Relaxed structures: amorphous In72Ga15Hf13 oxide

A learned potential made each cell by melting and quenching, and DFT then relaxed it at 0 K.

A cell of the glass, with its volume free (Ga6Hf5In28O61), relaxed in r2SCAN+rVV10:
100
Lattice="10.9153 0 0 0 10.9153 0 0 0 10.9153" pbc="T T T"
In 1.333 9.118 0.054
In 9.767 0.339 0.226
O 9.119 6.819 0.439
O 7.734 10.749 0.377
O 5.055 0.1 0.53
O 3.23 8.279 0.532
Hf 8.347 4.917 0.662
In 2.15 6.263 0.685
Hf 0.685 3.435 0.87
O 4.155 5.593 0.91
O 4.24 2.825 0.983
In 3.252 0.908 1.218
In 4.884 7.448 1.51
O 0.693 7.584 1.563
O 9.736 3.5 1.722
O 1.594 1.967 1.831
O 6.852 1.958 1.857
O 1.831 10.225 1.903
O 6.887 4.763 2.121
O 8.361 8.786 2.079
Ga 9.771 7.583 2.17
O 1.409 4.808 2.304
O 10.109 0.524 2.406
In 6.129 10.875 2.433
In 5.345 3.29 2.663
O 5.499 8.959 2.747
O 9.116 5.901 2.767
In 8.709 1.993 2.886
Ga 0.967 0.533 3.088
O 4.376 1.17 3.212
In 1.67 8.467 3.253
O 3.466 7.267 3.389
In 10.661 4.762 3.61
O 10.338 8.486 3.813
O 7.56 0.468 3.943
Hf 7.607 5.184 4.027
In 8.6 9.568 4.124
O 8.916 3.552 4.269
O 3.843 3.743 4.26
In 2.662 5.474 4.26
O 0.92 6.542 4.327
O 1.527 1.839 4.357
O 5.844 6.062 4.525
O 1.526 10.133 4.478
Ga 3.371 1.923 4.591
O 6.474 3.48 4.559
In 5.154 8.064 4.606
O 7.128 8.491 5.127
O 0.359 4.139 5.487
O 8.859 6.007 5.557
O 9.516 1.223 5.748
In 7.54 2.044 5.758
In 0.066 7.715 5.834
O 4.478 9.585 5.843
In 5.126 4.691 6.011
In 0.442 2.096 6.075
O 3.357 5.752 6.241
In 2.51 10.205 6.312
O 3.472 1.343 6.354
O 9.452 9.012 6.365
Ga 9.958 4.834 6.595
O 7.243 0.279 6.834
In 7.927 7.522 6.822
O 1.802 8.303 6.78
O 5.821 2.947 7.003
Ga 5.82 10.06 7.051
O 0.853 0.238 7.313
O 8.692 3.692 7.408
O 6.498 5.807 7.369
In 9.375 10.779 7.369
O 10.852 6.214 7.46
Ga 4.573 1.849 7.922
O 6.397 8.537 7.87
O 0.521 2.949 7.953
In 2.579 6.754 7.962
O 4.925 0.084 8.435
In 6.959 4.085 8.594
O 4.043 8.04 8.725
In 1.559 1.354 8.945
O 4.279 5.48 8.923
O 8.505 7.562 8.89
O 3.205 2.565 8.969
Hf 5.766 6.949 9.009
O 9.087 0.872 9.098
In 9.756 2.894 9.135
O 5.58 2.778 9.514
In 10.274 6.639 9.475
O 1.364 7.154 9.762
In 4.323 9.639 10.001
O 6.878 5.505 10.193
O 2.45 10.778 10.171
Hf 3.982 4.007 10.285
O 8.054 3.147 10.385
O 10.19 4.67 10.354
O 0.199 1.852 10.531
O 10.253 9.372 10.495
O 2.014 4.344 10.589
In 6.655 1.494 10.686
O 6.011 8.162 10.712
In 8.093 8.653 10.819

A cell of the glass, with its volume free (Ga6Hf5In28O61), relaxed in r2SCAN+rVV10:
100
Lattice="11.0497 0 0 0 11.0497 0 0 0 11.0497" pbc="T T T"
In 3.2 10.942 0.379
O 0.846 5.965 0.524
In 5.192 7.322 0.527
In 10.049 0.77 0.624
O 1.192 3.181 1.072
Ga 5.346 1.805 1.214
O 3.221 7.273 1.207
O 9.416 5.038 1.422
O 3.421 1.714 1.519
O 9.075 7.873 1.474
O 3.593 4.447 1.585
O 6.337 8.926 1.592
In 8.018 3.605 1.722
Ga 2.287 5.691 1.676
O 0.839 8.259 1.896
O 6.242 6.18 2.055
O 3.526 9.957 2.108
O 0.296 0.298 2.246
O 9.146 2.006 2.249
In 10.603 6.449 2.333
O 6.074 3.165 2.476
O 5.923 0.62 2.623
In 1.739 1.96 2.647
Ga 5.269 9.978 2.711
In 7.615 7.56 2.932
In 2.693 8.367 3.112
In 4.95 4.935 3.165
O 1.269 5.599 3.236
In 10.708 9.358 3.163
In 10.045 1.286 3.911
O 9.147 10.398 3.934
O 3.66 6.668 4.018
O 9.627 7.356 3.99
O 4.739 9.089 4.24
In 5.508 1.838 4.261
O 0.882 2.241 4.437
O 1.33 9.293 4.437
O 4.004 3.632 4.648
O 3.675 0.921 4.853
O 7.023 8.097 4.874
O 5.932 5.595 5.025
In 2.177 5.555 5.123
Hf 5.071 7.384 5.51
O 6.465 0.137 5.617
In 8.21 9.629 5.64
O 9.322 1.838 5.704
O 6.563 2.814 5.752
In 4.467 10.413 5.935
In 2.539 2.291 5.969
In 9.89 6.844 6.052
O 0.97 6.891 6.181
Ga 1.27 8.732 6.203
O 9.691 4.815 6.297
O 3.353 8.554 6.32
Hf 5.22 4.217 6.426
O 1.574 4.146 6.545
O 10.174 8.887 6.494
O 3.847 5.776 6.648
Hf 7.689 1.438 6.841
In 10.709 3.049 6.784
O 1.006 1.518 7.183
O 4.08 2.812 7.424
O 5.464 8.065 7.43
O 8.399 10.665 7.435
O 8.193 6.978 7.529
O 1.56 9.599 7.771
O 8.878 2.772 8.049
O 6.367 4.658 7.998
In 8.429 4.896 7.953
O 4.124 10.769 7.972
In 2.459 5.284 8.273
Hf 3.56 8.787 8.454
O 6.738 1.593 8.638
Ga 6.791 7.653 8.618
In 9.792 9.473 8.569
In 1.333 0.325 8.808
In 4.71 1.446 8.974
O 2.477 7.211 9.028
O 1.437 3.966 9.53
O 9.502 5.335 9.629
O 7.95 8.787 9.604
Ga 8.214 2.115 9.799
O 10.576 7.98 9.785
O 3.822 4.961 9.909
O 5.123 8.681 9.949
O 10.716 10.85 9.879
O 2.707 1.433 9.953
In 5.843 4.553 10.01
O 2.416 9.633 10.132
O 6.706 6.497 10.198
O 9.943 2.42 10.489
In 8.918 7.022 10.634
O 4.884 2.799 10.71
In 1.338 7.902 10.738
O 7.424 3.494 10.803
In 10.796 4.236 10.832
In 6.758 10.033 10.766
O 8.089 0.54 10.926
Hf 2.849 3.343 10.901
O 5.211 0.325 10.973

A cell of the glass, with its volume free (Ga6Hf5In28O61), relaxed in r2SCAN+rVV10:
100
Lattice="10.866 0 0 0 10.866 0 0 0 10.866" pbc="T T T"
O 0.74 5.733 0.263
O 3.031 1.151 0.397
O 8.522 5.763 0.397
O 3.613 6.382 0.525
In 4.513 2.571 0.636
O 8.643 3.06 0.613
O 6.523 7.166 0.908
O 9.875 8.602 1.001
Ga 6.768 5.317 1.069
In 0.963 7.621 1.058
O 5.346 9.866 1.143
In 10.195 4.484 1.195
In 1.519 2.116 1.421
O 0.554 0.142 1.506
O 2.579 9.053 1.513
In 4.657 7.948 1.565
Hf 7.307 2.271 1.92
O 5.932 3.947 1.911
O 3.111 3.57 2.028
Ga 2.944 5.415 2.007
In 8.553 7.285 1.967
O 7.732 0.351 2.294
O 5.324 1.584 2.435
In 9.607 10.24 2.519
O 0.122 3.046 2.685
O 1.696 6.529 2.713
O 9.984 5.872 2.759
O 7.345 5.765 3.12
O 4.308 6.132 3.12
Hf 1.712 10.136 3.113
In 5.897 10.472 3.131
O 8.243 8.815 3.33
O 0.303 8.755 3.369
O 2.293 1.251 3.474
O 8.086 2.804 3.633
Ga 5.718 5.11 3.73
O 5.527 8.493 3.653
In 4.026 2.405 3.941
O 10.835 0.328 4.199
In 8.942 4.659 4.203
In 0.388 6.932 4.4
O 3.085 9.494 4.378
Hf 0.7 2.371 4.5
O 5.547 3.614 4.823
In 7.308 7.729 4.809
In 3.991 7.563 4.871
O 5.249 0.747 4.952
O 2.459 3.244 5.117
O 9.181 6.563 5.136
O 10.725 4.095 5.189
O 5.812 6.289 5.324
In 7.033 2.057 5.47
O 2.218 6.616 5.496
O 8.146 0.334 5.76
O 8.149 3.802 6.073
In 10.441 10.388 6.118
In 3.7 10.633 6.09
O 10.825 1.845 6.456
In 2.267 4.851 6.533
O 0.099 8.183 6.475
O 4.394 8.742 6.636
In 6.31 4.856 6.761
O 7.646 8.204 6.779
O 1.657 10.381 6.813
Ga 9.841 3.494 6.942
In 9.398 6.837 7.189
O 3.586 1.376 7.445
O 4.29 4.734 7.383
In 7.556 10.14 7.413
O 10.594 5.085 7.625
O 6.151 2.81 7.666
In 1.529 1.401 7.877
In 1.711 8.32 7.9
O 9.553 10.169 8.003
Ga 4.273 2.942 8.084
O 1.886 3.454 8.057
O 7.718 5.628 8.068
O 2.291 6.299 8.424
Ga 4.893 8.881 8.417
O 9.115 2.741 8.567
O 5.91 10.44 8.597
O 5.501 7.284 9.037
O 3.24 9.28 9.075
O 9.44 7.365 9.188
In 0.92 4.848 9.316
In 7.314 3.323 9.39
In 4.148 5.716 9.443
O 0.683 0.494 9.518
Hf 7.461 6.857 9.689
O 3.969 3.598 9.805
Hf 9.744 9.284 9.831
O 7.662 8.869 9.92
O 0.858 8.658 9.95
O 6.273 4.987 10.133
In 9.963 1.72 10.17
In 2.202 10.266 10.595
In 6.707 10.593 10.64
O 8.838 0.109 10.678
O 6.4 1.858 10.738
O 0.479 3.171 10.726

A cell of the glass, with its volume free (Ga6Hf5In28O61), relaxed in r2SCAN+rVV10:
100
Lattice="10.852 0 0 0 10.852 0 0 0 10.852" pbc="T T T"
O 0.103 8.876 0.068
In 10.664 0.067 0.307
O 8.582 7.894 0.277
O 3.109 2.896 0.537
In 1.807 7.766 0.456
O 4.132 0.196 0.847
O 3.054 6.001 0.83
O 5.618 7.314 0.776
In 9.633 3.986 0.976
O 1.588 0.724 1.128
In 7.693 1.215 1.082
In 5.163 3.165 1.086
In 5.27 9.33 1.061
In 7.468 6.406 1.449
O 9.447 2.091 1.798
Ga 9.928 8.362 1.84
O 0.663 4.391 1.87
O 3.325 8.616 1.884
O 6.872 10.364 2.006
O 0.499 7.175 2.068
O 9.953 10.164 2.272
In 1.643 2.606 2.397
In 4.205 6.521 2.523
O 8.261 4.604 2.558
Hf 3.01 10.562 2.619
O 6.425 2.228 2.728
O 4.71 4.385 2.71
O 8.524 7.653 2.894
O 3.332 1.628 3.119
O 6.216 6.565 3.323
In 0.952 5.788 3.563
O 4.693 10.188 3.689
Hf 6.686 0.443 3.806
In 9.273 2.989 3.812
In 6.538 4.472 3.796
O 1.539 10.063 3.895
O 0.368 2.027 4.005
O 2.178 3.992 4.051
In 10.415 0.045 4.171
O 3.033 6.776 4.257
Ga 7.256 7.823 4.308
O 8.525 1.079 4.421
In 4.059 2.867 4.555
O 10.447 4.562 4.827
O 0.391 7.349 4.904
O 7.096 9.596 4.891
In 2.087 8.464 5.153
O 7.896 3.764 5.307
O 5.606 1.313 5.379
O 5.189 4.371 5.414
Hf 1.13 3.36 5.719
O 5.579 7.675 5.699
In 5.038 9.84 5.734
O 8.292 7.08 5.76
Ga 9.947 7.907 6.039
O 10.134 9.757 6.021
In 4.186 6.109 6.102
O 2.859 2.173 6.207
O 2.951 9.963 6.396
O 0.137 1.713 6.548
O 2.605 4.746 6.608
In 9.116 5.005 6.622
In 6.922 2.454 6.665
O 2.698 7.514 7.103
In 1.761 0.604 7.349
O 0.18 4.325 7.383
In 6.827 7.548 7.451
O 10.479 7.029 7.577
O 7.278 0.603 7.659
In 9.178 10.631 7.67
O 5.189 9.463 7.788
In 3.708 3.278 7.942
O 5.739 3.556 7.949
In 1.475 5.987 7.945
O 8.56 3.203 7.989
O 7.995 5.907 8.222
O 5.189 6.486 8.18
Ga 3.368 8.929 8.226
O 8.345 8.773 8.44
In 10.54 2.583 8.533
Ga 5.851 0.127 8.749
O 2.033 2.252 8.813
O 10.732 0.459 8.855
O 4.536 1.333 9.042
O 2.437 10.345 9.056
O 3.117 4.957 9.216
In 7.17 4.165 9.379
In 9.573 6.841 9.499
O 3.415 8.012 9.864
O 0.728 6.224 9.952
Hf 4.494 6.27 10.033
O 6.242 9.851 10.148
Ga 7.979 9.343 10.208
Hf 2.967 1.061 10.293
O 0.088 3.225 10.417
O 8.718 0.132 10.469
O 6.713 2.463 10.676
O 8.562 5.306 10.715
In 1.762 4.492 10.794
O 5.776 4.92 10.821

A cell of the glass, with its volume free (Ga6Hf5In28O61), relaxed in r2SCAN+rVV10:
100
Lattice="10.8912 0 0 0 10.8912 0 0 0 10.8912" pbc="T T T"
In 2.85 10.582 0.004
O 9.424 0.766 0.238
In 2.711 7.716 0.41
O 7.002 6.551 0.611
In 3.93 2.655 0.717
Hf 7.37 0.932 0.82
O 9.419 8.589 0.764
O 1.216 9.356 0.765
In 1.046 4.784 0.905
O 4.367 6.565 0.921
O 6.926 9.567 0.964
O 5.344 4.217 1.08
In 8.309 4.915 1.17
O 7.69 2.827 1.338
O 4.09 9.292 1.472
O 2.788 1.013 1.704
In 0.094 7.598 1.745
O 2.78 4.111 1.835
In 5.726 7.954 1.825
O 5.527 1.425 1.865
O 0.052 3.106 1.997
O 10.213 5.634 2.03
O 1.955 6.792 2.222
Ga 4.258 5.073 2.439
O 8.174 0.405 2.584
In 8.618 9.321 2.649
Ga 6.341 3.05 2.805
In 1.394 1.842 2.915
O 7.121 4.854 2.889
In 4.242 10.809 2.934
O 7.153 7.873 3.528
O 10.449 8.595 3.454
O 4.686 3.643 3.73
O 4.462 6.496 3.712
O 10.882 0.597 3.758
In 10.828 4.418 3.817
O 2.427 9.341 4.022
Ga 7.553 6.138 4.07
In 2.451 7.246 4.23
In 8.855 1.106 4.418
O 7.151 2.364 4.398
O 1.708 3.206 4.418
O 5.499 9.945 4.385
O 3.635 1.121 4.56
O 9.2 5.563 4.587
Hf 0.67 9.845 4.657
O 8.627 9.929 4.826
O 1.031 5.854 4.923
O 9.862 2.895 5.18
Hf 3.487 3.011 5.298
Hf 6.933 9.085 5.465
O 6.646 5.481 5.59
Ga 4.862 6.176 5.574
In 7.93 3.762 5.719
In 4.714 0.183 6.116
In 10.301 6.549 6.093
O 0.295 8.535 6.188
O 4.132 4.63 6.337
O 3.228 7.059 6.251
O 1.083 0.198 6.356
O 8.446 7.831 6.432
O 5.784 7.653 6.464
O 9.266 0.578 6.833
In 0.079 2.001 6.772
O 6.63 10.503 6.916
O 4.322 1.994 7.092
O 1.89 3.219 7.125
O 8.873 5.069 7.125
In 9.575 9.426 7.245
O 3.631 9.751 7.167
O 7.44 2.548 7.446
In 2.461 5.395 7.417
In 7.342 6.471 7.67
O 0.538 6 7.817
In 1.752 9.825 7.93
Ga 7.814 0.657 8.08
In 4.351 8.04 8.065
O 10.179 2.428 8.638
In 5.672 2.658 8.608
In 2.578 2.277 8.848
In 8.712 3.87 8.777
O 0.13 8.782 8.82
O 3.697 6.21 8.992
O 8.523 9.934 9.026
O 6.746 4.701 9.057
O 8.911 6.926 9.182
Ga 10.739 6.921 9.226
O 6.067 7.406 9.188
O 1.314 0.437 9.44
O 4.231 3.756 9.611
O 3.07 8.893 9.59
O 6.935 1.285 9.666
O 3.981 1.212 10.02
Hf 5.253 5.534 10.215
In 7.731 8.276 10.307
In 10.488 10.048 10.435
O 1.593 3.157 10.494
O 9.63 4.305 10.576
In 10.575 2.38 10.723
O 0.912 6.595 10.692

A cell of the glass, with its volume free (Ga5Hf5In29O61), relaxed in r2SCAN+rVV10:
100
Lattice="10.9145 0 0 0 10.9145 0 0 0 10.9145" pbc="T T T"
O 2.388 5.714 0.012
O 3.285 8.986 0.206
O 10.552 5.492 0.296
In 6.519 6.517 0.414
O 5.304 4.811 0.456
O 4.761 1.57 0.685
Ga 10.59 1.255 0.916
In 9.602 7.347 0.924
O 2.441 2.853 1.063
In 8.903 4.252 1.116
O 8.789 0.838 1.151
O 5.937 10.156 1.269
In 1.177 4.438 1.415
O 8.401 8.995 1.446
O 10.505 2.99 1.517
In 3.086 7.245 1.457
O 7.145 3.131 1.725
In 3.954 10.343 1.761
O 8.019 6.019 1.892
O 5.217 7.237 2.048
O 0.461 0.106 2.167
In 4.182 2.632 2.394
O 1.941 5.948 2.617
In 7.617 1.472 2.844
O 2.7 8.888 2.8
In 6.655 8.993 2.783
In 9.861 9.749 2.872
O 10.217 7.682 3.018
O 3.342 0.842 3.162
O 4.047 4.381 3.446
O 10.172 5.008 3.374
O 5.743 1.706 3.699
In 5.433 5.948 3.705
O 8.005 10.43 3.664
In 1.384 0.606 4.027
O 1.369 2.752 3.964
In 8.623 6.347 4.012
O 4.956 9.717 4.141
In 0.771 6.514 4.183
O 7.062 7.717 4.298
O 8.952 1.88 4.374
In 10.344 3.299 4.449
Ga 3.243 8.84 4.564
Ga 2.716 3.875 4.684
O 6.998 5.109 4.797
O 10.707 10.246 4.802
Hf 4.728 0.688 5.045
O 4.336 7.238 4.991
O 2.787 10.609 5.404
O 3.678 2.535 5.499
O 1.757 7.991 5.476
In 8.71 0.167 5.565
O 1.998 5.279 5.578
O 10.09 6.73 5.64
In 5.951 8.597 5.94
O 6.531 10.699 5.974
O 10.465 3.828 6.398
In 0.044 8.685 6.476
In 3.15 6.76 6.714
O 0.487 1.221 6.908
In 6.67 5.355 6.859
O 9.233 9.678 7.066
O 4.574 0.944 7.195
Ga 10.193 5.574 7.166
O 7.054 7.389 7.197
O 4.206 8.741 7.185
In 2.428 0.353 7.403
In 4.363 3.096 7.403
O 6.507 3.236 7.392
O 4.541 5.263 7.444
O 8.498 1.217 7.457
O 8.534 4.987 7.747
Ga 0.586 3.016 7.751
In 6.481 0.535 7.953
O 0.898 9.856 8.128
O 2.341 2.494 8.234
O 10.411 7.257 8.194
Hf 10.194 0.385 8.445
O 0.6 4.818 8.439
Hf 8.275 3.114 8.48
In 8.386 8.274 8.556
O 2.508 7.003 8.68
O 10.124 2.43 8.997
In 4.492 8.966 9.243
O 6.491 9.725 9.158
O 3.185 10.868 9.387
O 4.489 3.299 9.503
In 4.036 5.425 9.639
Hf 0.823 6.412 9.623
O 7.052 1.608 9.668
O 9.229 10.006 9.652
O 5.145 7.137 9.91
In 2.968 1.926 10.22
O 7.802 4.035 10.214
In 1.466 9.704 10.208
O 0.587 0.696 10.292
O 8.181 7.168 10.272
Hf 6.11 3.004 10.883
O 0.499 8.041 10.892
In 7.61 10.45 10.897
